Relaxed structures: I41/amd Sn(100) on P6/mmm AlB2(10-12)

2 cells of Sn(100) on 2 of AlB2(10-12), with [010] along [1-210]; the film is strained by +2.4% and −3.9% in the plane and +0.5% along its normal. The learned potential PET-MAD placed the film on the substrate, for up to three pairs of terminations. DFT then relaxed up to 6 Å on each side of the interface, with the rest of the substrate held and the rest of the film rigid, and the same atoms of each slab alone.

The interface (Al16B32Sn16), relaxed in r2SCAN+rVV10:
64
Lattice="5.9766 0 0 0 6.1195 0 0 0 34.56" pbc="T T F"
B 2.984 4.575 6.618
B 5.973 4.575 6.618
B 1.491 5.336 6.868
B 4.479 5.336 6.868
Al 1.49 3.091 7.301
Al 4.478 3.091 7.301
B 1.491 0.769 7.729
B 4.48 0.769 7.729
B 2.986 1.443 8.232
B 5.974 1.443 8.232
Al 2.986 5.315 8.694
Al 5.975 5.315 8.694
B 0.001 2.863 9.221
B 2.99 2.863 9.221
B 1.494 3.596 9.661
B 4.483 3.596 9.661
Al 1.492 1.297 10.061
Al 4.48 1.297 10.061
B 1.497 5.085 10.52
B 4.485 5.085 10.52
B 0.001 5.811 11.001
B 2.99 5.811 11.001
Al 0 3.483 11.45
Al 2.988 3.483 11.45
B 0 1.153 11.91
B 2.988 1.153 11.91
B 1.494 1.868 12.386
B 4.482 1.868 12.386
Al 1.495 5.66 12.832
Al 4.482 5.66 12.832
B 1.494 3.337 13.3
B 4.483 3.336 13.3
B 0 4.066 13.75
B 2.989 4.065 13.749
Al 0 1.737 14.225
Al 2.988 1.736 14.225
B 0 5.526 14.678
B 2.988 5.524 14.677
B 1.495 0.115 15.152
B 4.482 0.115 15.153
Al 1.493 3.925 15.703
Al 4.482 3.925 15.703
B 1.494 1.644 16.028
B 4.482 1.644 16.028
B 0 2.383 16.431
B 2.988 2.386 16.432
Al 0 0.202 17.035
Al 2.988 0.206 17.038
Sn 5.976 3.798 18.447
Sn 2.987 3.801 18.457
Sn 2.984 0.946 19.768
Sn 5.973 0.934 19.768
Sn 2.988 5.55 22.345
Sn 5.976 5.461 22.314
Sn 5.975 2.478 22.376
Sn 2.987 2.568 22.358
Sn 2.988 0.796 25.274
Sn 0.001 1.129 25.271
Sn 2.988 3.856 25.274
Sn 0.001 4.188 25.271
Sn 5.966 2.431 28.06
Sn 2.98 2.572 28.068
Sn 5.966 5.49 28.06
Sn 2.98 5.631 28.068

The strained slab of I41/amd Sn(100) alone (Sn16), relaxed in r2SCAN+rVV10:
16
Lattice="5.9766 0 0 0 6.1195 0 0 0 21.6" pbc="T T F"
Sn 2.979 0.841 6.578
Sn 5.967 0.857 6.573
Sn 2.979 3.901 6.577
Sn 5.967 3.917 6.573
Sn 5.968 2.316 9.323
Sn 2.98 2.456 9.326
Sn 5.968 5.376 9.323
Sn 2.98 5.516 9.328
Sn 2.979 0.673 12.287
Sn 5.968 1.006 12.283
Sn 2.979 3.733 12.287
Sn 5.968 4.065 12.283
Sn 5.956 2.308 15.072
Sn 2.97 2.449 15.08
Sn 5.956 5.367 15.072
Sn 2.97 5.508 15.08

The interface (Al16B32Sn16), relaxed in r2SCAN+rVV10:
64
Lattice="5.9766 0 0 0 6.1195 0 0 0 34.56" pbc="T T F"
Al 2.986 0.744 6.791
Al 5.974 0.744 6.791
B 2.984 4.585 7.427
B 5.972 4.585 7.427
B 1.49 5.321 7.728
B 4.479 5.321 7.728
Al 1.485 3.047 7.912
Al 4.473 3.047 7.912
B 1.496 0.739 8.605
B 4.484 0.739 8.605
B 0 1.444 9.083
B 2.989 1.444 9.083
Al 2.987 5.212 9.561
Al 5.975 5.212 9.561
B 0.002 2.881 10.033
B 2.99 2.881 10.033
B 1.495 3.603 10.493
B 4.483 3.603 10.493
Al 1.491 1.305 10.909
Al 4.48 1.305 10.909
B 1.495 5.087 11.37
B 4.484 5.087 11.37
B 0 5.813 11.836
B 2.988 5.813 11.836
Al 0 3.483 12.296
Al 2.988 3.483 12.296
B 0 1.147 12.758
B 2.988 1.147 12.759
B 1.494 1.879 13.207
B 4.482 1.879 13.206
Al 1.494 5.688 13.712
Al 4.481 5.687 13.712
B 1.494 3.343 14.132
B 4.482 3.343 14.131
B 0 4.101 14.546
B 2.988 4.099 14.547
Al 0 1.696 15.108
Al 2.988 1.699 15.108
B 0 5.558 15.494
B 2.988 5.555 15.496
B 1.494 0.149 15.99
B 4.482 0.149 15.99
Al 1.491 3.983 16.461
Al 4.486 3.983 16.461
B 1.495 1.674 16.86
B 4.482 1.673 16.859
B 0 2.45 17.212
B 2.988 2.451 17.215
Sn 2.988 0.997 19.196
Sn 5.976 1.064 19.225
Sn 2.988 4.095 19.153
Sn 0 4.154 19.152
Sn 0 2.668 22.077
Sn 2.988 2.762 22.069
Sn 0.001 5.725 22.282
Sn 2.99 5.827 22.285
Sn 2.991 0.995 25.072
Sn 0.004 1.328 25.068
Sn 2.991 4.055 25.072
Sn 0.004 4.387 25.068
Sn 5.969 2.63 27.858
Sn 2.983 2.771 27.865
Sn 5.969 5.689 27.858
Sn 2.983 5.83 27.865
